Relaxed structures from a DFT study of the Mo-terminated A15 Mo3Si(001) / 4 atomic planes of hcp Ru(0001) / Mo-terminated A15 Mo3Si(001) junction

They can include metastable forms and reference structures, such as a clean host or a free molecule. Learned potentials proposed many of the starting structures, and made any amorphous part.

The stack (Mo104Ru60Si32), relaxed in r2SCAN under constraints:
196
Lattice="9.762 0 0 -0.125 9.7596 0 0 0 43" pbc="T T F"
Mo -0.031 2.44 6.5
Mo 4.85 2.44 6.5
Mo -0.094 7.32 6.5
Mo 4.787 7.32 6.5
Si 0 0 7.721
Si 4.881 0 7.721
Mo 2.424 1.22 7.721
Mo 7.305 1.22 7.721
Mo 2.395 3.66 7.721
Mo 7.276 3.66 7.721
Si -0.062 4.88 7.721
Si 4.818 4.88 7.721
Mo 2.361 6.1 7.721
Mo 7.242 6.1 7.721
Mo 2.332 8.54 7.721
Mo 7.213 8.54 7.721
Mo -0.031 2.44 8.943
Mo 4.85 2.44 8.943
Mo -0.094 7.32 8.943
Mo 4.787 7.32 8.943
Mo 1.22 0.001 10.165
Mo 6.101 0.001 10.165
Si 2.409 2.44 10.165
Si 7.29 2.44 10.165
Mo 1.158 4.881 10.165
Mo 3.598 4.879 10.165
Mo 6.039 4.881 10.165
Mo 8.479 4.879 10.165
Si 2.347 7.32 10.165
Si 7.228 7.32 10.165
Mo 3.536 9.758 10.165
Mo 8.417 9.758 10.165
Mo -0.03 2.438 11.398
Mo 4.849 2.44 11.382
Mo 4.789 7.32 11.396
Mo 9.667 7.322 11.386
Mo 2.41 1.217 12.639
Mo 7.304 1.232 12.634
Mo 2.397 3.652 12.635
Mo 7.286 3.667 12.643
Si 4.835 4.884 12.645
Mo 2.368 6.085 12.622
Mo 7.254 6.11 12.635
Mo 2.319 8.533 12.63
Mo 7.21 8.555 12.627
Si 4.739 9.757 12.635
Si 9.745 0.003 12.679
Si -0.047 4.879 12.662
Mo 4.845 2.441 13.751
Mo 9.728 2.443 13.787
Mo -0.091 7.323 13.766
Mo 4.791 7.317 13.79
Mo 6.053 0.028 15.074
Mo 3.638 4.841 15.102
Mo 6.084 4.885 15.13
Mo 8.52 4.895 15.122
Si 2.356 7.256 15.084
Si 7.238 7.383 15.104
Mo 1.055 9.751 15.145
Mo 3.489 9.756 15.105
Mo 8.491 0.035 15.226
Si 2.384 2.401 15.194
Si 7.287 2.47 15.187
Mo 1.214 4.841 15.182
Mo 4.833 2.411 16.116
Mo -0.052 7.305 16.116
Mo 9.699 2.485 16.18
Mo 4.773 7.329 16.153
Ru 7.298 6.562 17.41
Ru 2.274 8.09 17.442
Ru 6.705 9.211 17.638
Ru 2.815 5.435 17.74
Ru 4.25 0.164 17.838
Ru 1.607 0.842 17.83
Ru 7.994 4.037 17.772
Ru 5.416 4.698 17.843
Ru 8.634 1.266 17.96
Ru 6.258 2.095 18.027
Ru 3.429 2.823 18.006
Ru 1.071 3.53 18.006
Ru 0.174 5.861 17.993
Ru 9.269 8.689 17.996
Ru 4.773 7.319 18.397
Ru 2.588 9.461 19.95
Ru 0.137 0.407 20.029
Ru 4.603 1.674 20.016
Ru 9.138 2.994 20
Ru 6.568 3.624 20.019
Ru 3.91 4.359 19.99
Ru 8.432 5.519 19.986
Ru 0.656 7.525 20.019
Ru 7.724 8.111 19.97
Ru 7.242 0.939 20.113
Ru 1.983 2.296 20.106
Ru 3.08 6.849 20.103
Ru 5.234 8.988 20.103
Ru 1.361 4.937 20.159
Ru 5.955 6.122 20.152
Ru 9.262 8.595 22.046
Ru 8.766 1.475 22.101
Ru 3.508 2.832 22.092
Ru 5.39 4.542 22.102
Ru 7.544 6.682 22.102
Ru 4.669 7.408 22.053
Ru 4.182 0.147 22.186
Ru 1.611 0.777 22.205
Ru 6.147 2.097 22.189
Ru 0.851 3.366 22.177
Ru 2.898 5.419 22.236
Ru 0.205 6.005 22.187
Ru 2.192 8.013 22.217
Ru 6.713 9.171 22.216
Ru 8.037 4.07 22.255
Ru 5.851 6.21 23.809
Ru 9.68 0.241 24.201
Ru 7.321 0.948 24.2
Ru 4.491 1.677 24.178
Ru 2.117 2.506 24.245
Ru 1.353 4.842 24.212
Ru 0.688 7.669 24.21
Ru 9.141 2.93 24.378
Ru 6.499 3.609 24.367
Ru 5.209 8.834 24.362
Ru 2.63 9.494 24.429
Ru 7.81 8.095 24.462
Ru 3.92 4.32 24.569
Ru 8.351 5.442 24.765
Ru 3.327 6.97 24.794
Mo 1.055 1.29 26.025
Mo 5.917 1.369 26.088
Mo 0.919 6.233 26.09
Mo 5.854 6.216 26.052
Si 3.466 1.309 27.023
Si 8.369 1.379 27.007
Mo 2.262 3.742 26.98
Mo 9.414 8.696 27.023
Mo 4.7 3.752 27.132
Mo 7.139 3.784 27.098
Mo 9.573 3.787 27.058
Si 3.39 6.157 27.103
Si 8.272 6.283 27.119
Mo 2.108 8.643 27.084
Mo 4.544 8.654 27.077
Mo 6.99 8.698 27.101
Mo 1.024 1.336 28.419
Mo 0.958 6.215 28.439
Mo 5.837 6.221 28.415
Mo 5.909 1.338 28.454
Si 1.008 3.775 29.526
Si 0.913 8.659 29.543
Mo 3.467 0.111 29.563
Mo 8.356 0.127 29.569
Mo 3.448 2.547 29.571
Mo 8.342 2.561 29.565
Si 5.889 3.781 29.57
Mo 3.417 4.983 29.578
Mo 8.309 5.005 29.575
Mo 3.374 7.429 29.57
Mo 8.259 7.453 29.582
Si 5.793 8.655 29.56
Mo 1.021 1.34 30.806
Mo 5.904 1.338 30.822
Mo 0.961 6.216 30.819
Mo 5.839 6.218 30.809
Si 3.462 1.338 32.04
Si 8.343 1.338 32.04
Mo 2.211 3.779 32.04
Mo 4.651 3.777 32.04
Mo 7.092 3.779 32.04
Mo 9.532 3.777 32.04
Si 3.4 6.218 32.04
Si 8.281 6.218 32.04
Mo 2.148 8.659 32.04
Mo 4.589 8.657 32.04
Mo 7.029 8.659 32.04
Mo 9.47 8.657 32.04
Mo 1.022 1.338 33.262
Mo 5.903 1.338 33.262
Mo 0.959 6.218 33.262
Mo 5.84 6.218 33.262
Mo 3.477 0.118 34.483
Mo 8.358 0.118 34.483
Mo 3.448 2.558 34.483
Mo 8.329 2.558 34.483
Si 0.991 3.778 34.483
Si 5.872 3.778 34.483
Mo 3.414 4.998 34.483
Mo 8.295 4.998 34.483
Mo 3.385 7.438 34.483
Mo 8.266 7.438 34.483
Si 0.928 8.658 34.483
Si 5.809 8.658 34.483
Mo 1.022 1.338 35.705
Mo 5.903 1.338 35.705
Mo 0.959 6.218 35.705
Mo 5.84 6.218 35.705

The stack (Mo104Ru60Si32), relaxed in r2SCAN under constraints:
196
Lattice="9.762 0 0 -0.125 9.7596 0 0 0 43" pbc="T T F"
Mo -0.031 2.44 6.5
Mo 4.85 2.44 6.5
Mo -0.094 7.32 6.5
Mo 4.787 7.32 6.5
Si 0 0 7.721
Si 4.881 0 7.721
Mo 2.424 1.22 7.721
Mo 7.305 1.22 7.721
Mo 2.395 3.66 7.721
Mo 7.276 3.66 7.721
Si -0.062 4.88 7.721
Si 4.818 4.88 7.721
Mo 2.361 6.1 7.721
Mo 7.242 6.1 7.721
Mo 2.332 8.54 7.721
Mo 7.213 8.54 7.721
Mo -0.031 2.44 8.943
Mo 4.85 2.44 8.943
Mo -0.094 7.32 8.943
Mo 4.787 7.32 8.943
Mo 1.22 0.001 10.165
Mo 6.101 0.001 10.165
Si 2.409 2.44 10.165
Si 7.29 2.44 10.165
Mo 1.158 4.881 10.165
Mo 3.598 4.879 10.165
Mo 6.039 4.881 10.165
Mo 8.479 4.879 10.165
Si 2.347 7.32 10.165
Si 7.228 7.32 10.165
Mo 3.536 9.758 10.165
Mo 8.417 9.758 10.165
Mo 4.85 2.441 11.381
Mo 9.729 2.438 11.4
Mo -0.093 7.319 11.386
Mo 4.784 7.321 11.397
Mo 2.415 1.214 12.634
Mo 7.304 1.23 12.637
Mo 2.397 3.651 12.629
Mo 7.288 3.662 12.648
Si 4.839 4.882 12.636
Mo 2.364 6.085 12.627
Mo 7.257 6.106 12.633
Mo 2.322 8.531 12.63
Mo 7.206 8.553 12.622
Si 4.743 9.755 12.642
Si 9.748 0 12.664
Si -0.046 4.875 12.679
Mo 4.862 2.442 13.747
Mo 9.73 2.436 13.789
Mo -0.093 7.313 13.767
Mo 4.783 7.316 13.794
Mo 3.618 0.001 15.106
Mo 6.064 0.045 15.1
Si 2.416 2.41 15.148
Mo 3.654 4.86 15.074
Mo 6.091 4.89 15.128
Si 2.338 7.263 15.098
Si 7.215 7.383 15.089
Mo 1.06 9.745 15.118
Mo 8.485 0.033 15.179
Si 7.321 2.475 15.231
Mo 1.212 4.839 15.224
Mo 8.519 4.884 15.151
Mo 4.847 2.471 16.11
Mo 9.624 7.325 16.118
Mo 0.02 2.378 16.188
Mo 4.799 7.38 16.161
Ru 7.266 6.536 17.445
Ru 2.264 8.056 17.402
Ru 2.84 5.38 17.556
Ru 4.263 0.163 17.838
Ru 1.689 0.806 17.819
Ru 8.033 4.028 17.824
Ru 6.722 9.181 17.793
Ru 5.4 4.692 17.861
Ru 8.576 1.321 17.951
Ru 6.219 2.031 18.025
Ru 3.423 2.747 18.03
Ru 1.046 3.587 17.973
Ru 0.29 5.922 17.996
Ru 9.384 8.768 17.979
Ru 4.741 7.241 18.409
Ru 6.954 5.181 19.936
Ru 5.732 0.517 20.03
Ru 0.511 1.853 19.991
Ru 7.704 2.561 20.045
Ru 5.045 3.191 20.035
Ru 9.535 4.466 20.039
Ru 1.848 6.466 19.976
Ru 8.872 7.102 19.982
Ru 1.141 9.064 19.976
Ru 3.129 1.225 20.055
Ru 2.473 3.897 20.113
Ru 6.445 7.762 20.106
Ru 8.181 9.694 20.131
Ru 4.333 5.654 20.206
Ru 3.618 8.491 20.156
Ru 0.283 6.15 22.011
Ru 6.197 2.109 22.087
Ru 0.998 3.312 22.061
Ru 7.933 4.042 22.111
Ru 2.142 7.907 22.105
Ru 4.23 0.191 22.227
Ru 1.611 0.819 22.163
Ru 8.771 1.527 22.187
Ru 3.475 2.739 22.242
Ru 5.505 4.701 22.235
Ru 2.767 5.338 22.241
Ru 4.843 7.337 22.178
Ru 9.333 8.612 22.182
Ru 6.674 9.242 22.171
Ru 7.423 6.623 22.282
Ru 9.636 4.563 23.808
Ru 8.284 0.013 24.191
Ru 4.994 3.036 24.239
Ru 4.326 5.882 24.22
Ru 3.57 8.216 24.244
Ru 1.192 9.057 24.188
Ru 5.927 0.722 24.266
Ru 3.051 1.238 24.398
Ru 0.478 1.88 24.379
Ru 7.656 2.623 24.423
Ru 8.978 7.112 24.357
Ru 6.345 7.776 24.393
Ru 1.775 6.422 24.664
Ru 2.35 3.748 24.815
Ru 7.109 5.268 24.771
Mo 4.593 9.428 26.029
Mo 9.575 4.427 26.056
Mo 4.751 4.48 26.099
Mo 9.528 9.336 26.108
Mo 6.015 2.014 27.037
Mo 3.401 6.967 26.994
Si 7.054 9.332 26.985
Mo 1.119 2.046 27.112
Mo 8.436 2.002 27.119
Mo 3.553 2.062 27.099
Si 7.16 4.424 27.129
Si 2.274 4.544 27.119
Mo 0.959 6.948 27.142
Mo 5.856 6.922 27.066
Mo 8.283 6.917 27.088
Si 2.197 9.397 27.07
Mo 9.591 4.491 28.423
Mo 4.645 9.37 28.428
Mo 4.706 4.494 28.45
Mo 9.512 9.364 28.471
Si 4.659 6.932 29.538
Mo 2.323 0.834 29.583
Mo 7.196 0.817 29.58
Si 4.752 2.048 29.553
Si 9.632 2.052 29.576
Mo 2.291 3.276 29.587
Mo 7.169 3.253 29.595
Mo 2.249 5.721 29.589
Mo 7.118 5.701 29.583
Si 9.536 6.924 29.581
Mo 7.086 8.144 29.569
Mo 2.215 8.156 29.587
Mo 4.705 4.487 30.83
Mo 9.59 4.486 30.82
Mo 4.646 9.369 30.817
Mo 9.524 9.366 30.836
Mo 1.077 2.048 32.052
Mo 3.517 2.046 32.052
Mo 5.958 2.048 32.052
Mo 8.398 2.046 32.052
Si 2.266 4.487 32.052
Si 7.147 4.487 32.052
Mo 1.015 6.928 32.052
Mo 3.455 6.926 32.052
Mo 5.896 6.928 32.052
Mo 8.336 6.926 32.052
Si 2.204 9.367 32.052
Si 7.084 9.367 32.052
Mo 4.707 4.487 33.274
Mo 9.587 4.487 33.274
Mo 4.644 9.367 33.274
Mo 9.525 9.367 33.274
Mo 2.314 0.827 34.495
Mo 7.195 0.827 34.495
Si 4.738 2.047 34.495
Si 9.619 2.047 34.495
Mo 2.28 3.267 34.495
Mo 7.161 3.267 34.495
Mo 2.252 5.707 34.495
Mo 7.133 5.707 34.495
Si 4.675 6.927 34.495
Si 9.556 6.927 34.495
Mo 2.218 8.147 34.495
Mo 7.099 8.147 34.495
Mo 4.707 4.487 35.717
Mo 9.587 4.487 35.717
Mo 4.644 9.367 35.717
Mo 9.525 9.367 35.717

The stack (Mo104Ru60Si32), relaxed in r2SCAN under constraints:
196
Lattice="9.762 0 0 -0.125 9.7596 0 0 0 43" pbc="T T F"
Mo -0.031 2.44 6.5
Mo 4.85 2.44 6.5
Mo -0.094 7.32 6.5
Mo 4.787 7.32 6.5
Si 0 0 7.721
Si 4.881 0 7.721
Mo 2.424 1.22 7.721
Mo 7.305 1.22 7.721
Mo 2.395 3.66 7.721
Mo 7.276 3.66 7.721
Si -0.062 4.88 7.721
Si 4.818 4.88 7.721
Mo 2.361 6.1 7.721
Mo 7.242 6.1 7.721
Mo 2.332 8.54 7.721
Mo 7.213 8.54 7.721
Mo -0.031 2.44 8.943
Mo 4.85 2.44 8.943
Mo -0.094 7.32 8.943
Mo 4.787 7.32 8.943
Mo 1.22 0.001 10.165
Mo 6.101 0.001 10.165
Si 2.409 2.44 10.165
Si 7.29 2.44 10.165
Mo 1.158 4.881 10.165
Mo 3.598 4.879 10.165
Mo 6.039 4.881 10.165
Mo 8.479 4.879 10.165
Si 2.347 7.32 10.165
Si 7.228 7.32 10.165
Mo 3.536 9.758 10.165
Mo 8.417 9.758 10.165
Mo -0.03 2.439 11.398
Mo 4.849 2.44 11.383
Mo 4.789 7.319 11.393
Mo 9.667 7.323 11.385
Mo 2.41 1.218 12.64
Mo 7.304 1.232 12.635
Mo 2.398 3.652 12.638
Mo 7.284 3.667 12.645
Si 4.836 4.883 12.648
Mo 2.368 6.085 12.621
Mo 7.253 6.109 12.635
Mo 2.32 8.534 12.629
Mo 7.21 8.556 12.623
Si 4.739 9.758 12.635
Si 9.744 0.002 12.68
Si -0.047 4.879 12.661
Mo 4.845 2.441 13.751
Mo 9.727 2.443 13.785
Mo -0.088 7.321 13.766
Mo 4.79 7.317 13.786
Mo 6.055 0.024 15.072
Mo 3.639 4.84 15.102
Mo 6.087 4.886 15.146
Mo 8.523 4.897 15.122
Si 2.356 7.255 15.082
Si 7.239 7.384 15.082
Mo 1.055 9.753 15.144
Mo 3.488 9.756 15.108
Mo 8.489 0.032 15.232
Si 2.379 2.4 15.208
Si 7.281 2.468 15.181
Mo 1.216 4.842 15.184
Mo 4.834 2.405 16.119
Mo -0.052 7.318 16.121
Mo 4.776 7.34 16.145
Mo 9.681 2.482 16.177
Ru 7.281 6.565 17.369
Ru 2.267 8.094 17.424
Ru 6.676 9.223 17.706
Ru 4.245 0.154 17.845
Ru 1.576 0.826 17.849
Ru 7.958 4.049 17.751
Ru 2.795 5.426 17.781
Ru 5.391 4.71 17.856
Ru 8.613 1.266 17.966
Ru 6.234 2.097 18.049
Ru 3.414 2.825 17.996
Ru 1.053 3.516 18.003
Ru 0.139 5.84 17.971
Ru 9.222 8.684 18.007
Ru 4.767 7.312 18.388
Ru 0.093 0.392 20.039
Ru 4.566 1.677 20.005
Ru 9.098 2.994 19.985
Ru 3.908 4.304 20.019
Ru 8.361 5.562 19.954
Ru 0.632 7.539 20.005
Ru 2.561 9.442 19.952
Ru 7.206 0.938 20.125
Ru 1.989 2.284 20.082
Ru 6.52 3.639 20.057
Ru 1.337 4.934 20.131
Ru 3.073 6.838 20.075
Ru 7.723 8.13 20.06
Ru 5.203 8.954 20.141
Ru 5.926 6.128 20.158
Ru 4.156 0.184 22.135
Ru 8.701 1.531 22.091
Ru 0.817 3.275 22.076
Ru 2.948 5.39 22.142
Ru 0.094 6.1 22.058
Ru 4.683 7.294 22.085
Ru 1.579 0.792 22.212
Ru 6.051 2.077 22.178
Ru 8.059 4.099 22.156
Ru 5.389 4.69 22.211
Ru 2.112 7.925 22.198
Ru 9.262 8.589 22.159
Ru 6.684 9.234 22.232
Ru 3.459 2.787 22.265
Ru 7.421 6.667 22.262
Ru 1.253 4.917 23.829
Ru 9.673 0.372 24.168
Ru 6.56 3.544 24.209
Ru 5.882 6.389 24.245
Ru 4.967 8.712 24.214
Ru 2.606 9.403 24.221
Ru 7.294 1.202 24.25
Ru 4.569 1.643 24.368
Ru 1.9 2.315 24.372
Ru 3.225 6.802 24.436
Ru 0.629 7.518 24.361
Ru 9.105 3.005 24.504
Ru 7.824 8.18 24.466
Ru 3.752 4.134 24.793
Ru 8.5 5.663 24.849
Mo 6.099 9.746 26.04
Mo 1.31 0.065 26.098
Mo 1.241 4.887 26.072
Mo 6.071 4.911 26.095
Si 8.624 0.001 27.035
Si 3.764 0.069 27.009
Mo 7.416 2.437 26.984
Mo 4.802 7.387 27.032
Mo 0.088 2.445 27.145
Mo 2.53 2.472 27.109
Mo 4.963 2.476 27.073
Si 8.541 4.844 27.135
Si 3.662 4.973 27.134
Mo -0.069 7.342 27.069
Mo 7.257 7.332 27.094
Mo 2.379 7.388 27.113
Mo 6.178 0.027 28.431
Mo 1.227 4.912 28.43
Mo 1.298 0.028 28.465
Mo 6.106 4.908 28.45
Si 6.161 2.467 29.536
Mo 8.601 1.238 29.581
Mo 3.733 1.251 29.576
Si 1.279 2.471 29.581
Mo 3.698 3.695 29.587
Mo 8.57 3.673 29.593
Mo 3.65 6.144 29.595
Mo 8.527 6.12 29.581
Si 1.182 7.346 29.568
Si 6.065 7.35 29.555
Mo 3.62 8.577 29.578
Mo 8.496 8.562 29.571
Mo 1.294 0.029 30.833
Mo 6.173 0.03 30.818
Mo 1.229 4.91 30.823
Mo 6.113 4.906 30.831
Si 3.734 0.029 32.051
Si 8.615 0.029 32.051
Mo 0.042 2.468 32.051
Mo 2.482 2.47 32.051
Mo 4.923 2.468 32.051
Mo 7.363 2.47 32.051
Si 3.671 4.909 32.051
Si 8.552 4.909 32.051
Mo -0.021 7.348 32.051
Mo 4.86 7.348 32.051
Mo 2.42 7.35 32.051
Mo 7.301 7.35 32.051
Mo 1.293 0.029 33.273
Mo 6.174 0.029 33.273
Mo 1.231 4.909 33.273
Mo 6.112 4.909 33.273
Mo 3.719 1.249 34.494
Mo 8.6 1.249 34.494
Si 1.262 2.469 34.494
Si 6.143 2.469 34.494
Mo 3.686 3.689 34.494
Mo 8.567 3.689 34.494
Mo 3.657 6.129 34.494
Mo 8.538 6.129 34.494
Si 1.199 7.349 34.494
Si 6.08 7.349 34.494
Mo 3.623 8.569 34.494
Mo 8.504 8.569 34.494
Mo 1.293 0.029 35.716
Mo 6.174 0.029 35.716
Mo 1.231 4.909 35.716
Mo 6.112 4.909 35.716

The stack (Mo104Ru60Si32), relaxed in r2SCAN under constraints:
196
Lattice="9.762 0 0 -0.125 9.7596 0 0 0 43" pbc="T T F"
Mo -0.031 2.44 6.5
Mo 4.85 2.44 6.5
Mo -0.094 7.32 6.5
Mo 4.787 7.32 6.5
Si 0 0 7.721
Si 4.881 0 7.721
Mo 2.424 1.22 7.721
Mo 7.305 1.22 7.721
Mo 2.395 3.66 7.721
Mo 7.276 3.66 7.721
Si -0.062 4.88 7.721
Si 4.818 4.88 7.721
Mo 2.361 6.1 7.721
Mo 7.242 6.1 7.721
Mo 2.332 8.54 7.721
Mo 7.213 8.54 7.721
Mo -0.031 2.44 8.943
Mo 4.85 2.44 8.943
Mo -0.094 7.32 8.943
Mo 4.787 7.32 8.943
Mo 1.22 0.001 10.165
Mo 6.101 0.001 10.165
Si 2.409 2.44 10.165
Si 7.29 2.44 10.165
Mo 1.158 4.881 10.165
Mo 3.598 4.879 10.165
Mo 6.039 4.881 10.165
Mo 8.479 4.879 10.165
Si 2.347 7.32 10.165
Si 7.228 7.32 10.165
Mo 3.536 9.758 10.165
Mo 8.417 9.758 10.165
Mo 4.848 2.449 11.409
Mo 9.729 2.443 11.39
Mo -0.089 7.324 11.399
Mo 4.784 7.306 11.406
Si 0.003 0.003 12.638
Mo 2.431 1.228 12.62
Mo 7.301 1.205 12.608
Mo 7.268 3.647 12.603
Mo 2.396 3.678 12.621
Si -0.06 4.898 12.62
Mo 2.369 6.111 12.642
Mo 7.231 6.087 12.606
Mo 2.34 8.544 12.646
Mo 7.213 8.532 12.624
Si 4.76 9.749 12.631
Si 4.807 4.865 12.675
Mo 4.871 2.414 13.827
Mo 9.715 2.466 13.774
Mo -0.094 7.336 13.812
Mo 4.788 7.286 13.81
Si 7.284 2.382 15.044
Si 2.432 2.514 15.014
Mo 8.461 4.888 15.024
Si 7.263 7.279 15.043
Mo 3.701 0.004 15.074
Mo 8.543 0.016 15.101
Mo 1.228 0.077 15.064
Mo 6.034 4.828 15.103
Mo 1.142 4.938 15.093
Mo 5.984 9.702 15.104
Si 2.394 7.329 15.168
Mo 3.583 4.871 15.256
Mo 9.698 2.633 16.137
Mo 4.95 7.211 16.248
Mo -0.093 7.456 16.236
Mo 4.916 2.308 16.252
Ru 2.156 1.584 17.197
Ru 7.184 3.207 17.32
Ru 2.553 8.726 17.325
Ru 7.158 0.611 17.575
Ru 7.617 7.658 17.655
Ru 0.022 9.707 17.672
Ru 8.853 5.144 17.782
Ru 1.777 4.246 17.866
Ru 6.201 5.501 17.912
Ru 3.533 6.162 17.979
Ru 1.13 6.68 18.035
Ru 4.307 3.724 18.131
Ru 4.365 0.963 18.219
Ru 5.255 8.547 18.165
Ru 9.548 2.434 18.407
Ru 1.951 0.299 19.646
Ru 9.583 8.055 19.801
Ru 7.685 6.182 19.901
Ru 8.943 0.747 19.981
Ru 8.177 3.676 20.023
Ru 0.502 5.322 20.038
Ru 2.559 7.553 19.969
Ru 6.992 8.807 19.975
Ru 6.455 1.633 20.054
Ru 1.499 2.889 20.14
Ru 5.082 6.766 20.078
Ru 5.74 4.229 20.199
Ru 3.827 2.252 20.303
Ru 3.12 4.894 20.259
Ru 4.359 9.446 20.397
Ru 9.51 2.462 21.84
Ru 0.28 9.656 21.934
Ru 0.987 7.014 21.978
Ru 8.129 7.679 22.039
Ru 2.609 9.019 22.098
Ru 7.539 0.516 22.183
Ru 8.787 5.142 22.159
Ru 3.606 6.586 22.2
Ru 5.693 8.232 22.214
Ru 5.051 1.402 22.256
Ru 6.878 3.101 22.262
Ru 1.549 4.355 22.268
Ru 6.185 5.726 22.336
Ru 4.286 3.854 22.437
Ru 2.281 1.849 22.591
Ru 4.322 9.475 23.83
Ru 9.63 1.186 24.018
Ru 8.615 3.361 24.072
Ru 9.562 8.184 24.106
Ru 2.977 5.228 24.202
Ru 0.574 5.746 24.258
Ru 7.669 6.406 24.325
Ru 2.331 7.662 24.371
Ru 5.017 6.764 24.456
Ru 4.085 2.201 24.566
Ru 6.252 4.25 24.582
Ru 6.837 1.537 24.663
Ru 1.554 3.182 24.912
Ru 6.686 8.701 24.917
Ru 2.076 0.565 25.041
Mo 4.201 4.452 26.001
Mo 8.92 4.697 25.989
Mo 8.955 9.6 25.986
Mo 4.172 9.275 26.1
Mo 0.525 7.037 26.981
Mo 5.452 2.133 27.137
Mo 7.886 2.207 27.134
Si 1.714 4.579 27.069
Mo 2.966 6.971 27.144
Mo 7.836 7.08 27.134
Mo 0.532 2.145 27.163
Mo 3.005 2.072 27.174
Si 6.607 4.63 27.195
Mo 5.41 7.021 27.213
Si 1.676 9.394 27.223
Si 6.586 9.527 27.193
Mo 4.202 4.572 28.425
Mo 9.082 4.622 28.427
Mo 8.999 9.494 28.411
Mo 4.155 9.443 28.463
Mo 1.802 0.92 29.618
Mo 6.694 0.944 29.63
Si 4.23 2.146 29.6
Si 9.11 2.159 29.606
Mo 1.768 3.365 29.592
Mo 6.657 3.376 29.613
Mo 1.739 5.797 29.595
Mo 6.639 5.822 29.631
Si 4.169 7.01 29.617
Si 9.063 7.043 29.562
Mo 1.712 8.23 29.616
Mo 6.602 8.261 29.634
Mo 4.197 4.584 30.839
Mo 9.086 4.603 30.831
Mo 4.141 9.465 30.847
Mo 9.022 9.46 30.829
Mo 0.572 2.15 32.073
Mo 3.013 2.148 32.073
Mo 5.453 2.15 32.073
Mo 7.894 2.148 32.073
Si 1.761 4.589 32.073
Si 6.642 4.589 32.073
Mo 0.51 7.03 32.073
Mo 2.95 7.027 32.073
Mo 5.391 7.03 32.073
Mo 7.831 7.027 32.073
Si 1.699 9.468 32.073
Si 6.58 9.468 32.073
Mo 4.202 4.589 33.295
Mo 9.083 4.589 33.295
Mo 4.139 9.468 33.295
Mo 9.02 9.468 33.295
Mo 1.809 0.929 34.516
Mo 6.69 0.929 34.516
Si 4.233 2.149 34.516
Si 9.114 2.149 34.516
Mo 1.776 3.369 34.516
Mo 6.657 3.369 34.516
Mo 1.747 5.809 34.516
Mo 6.628 5.809 34.516
Si 4.171 7.029 34.516
Si 9.052 7.029 34.516
Mo 1.713 8.248 34.516
Mo 6.594 8.248 34.516
Mo 4.202 4.589 35.738
Mo 9.083 4.589 35.738
Mo 4.139 9.468 35.738
Mo 9.02 9.468 35.738
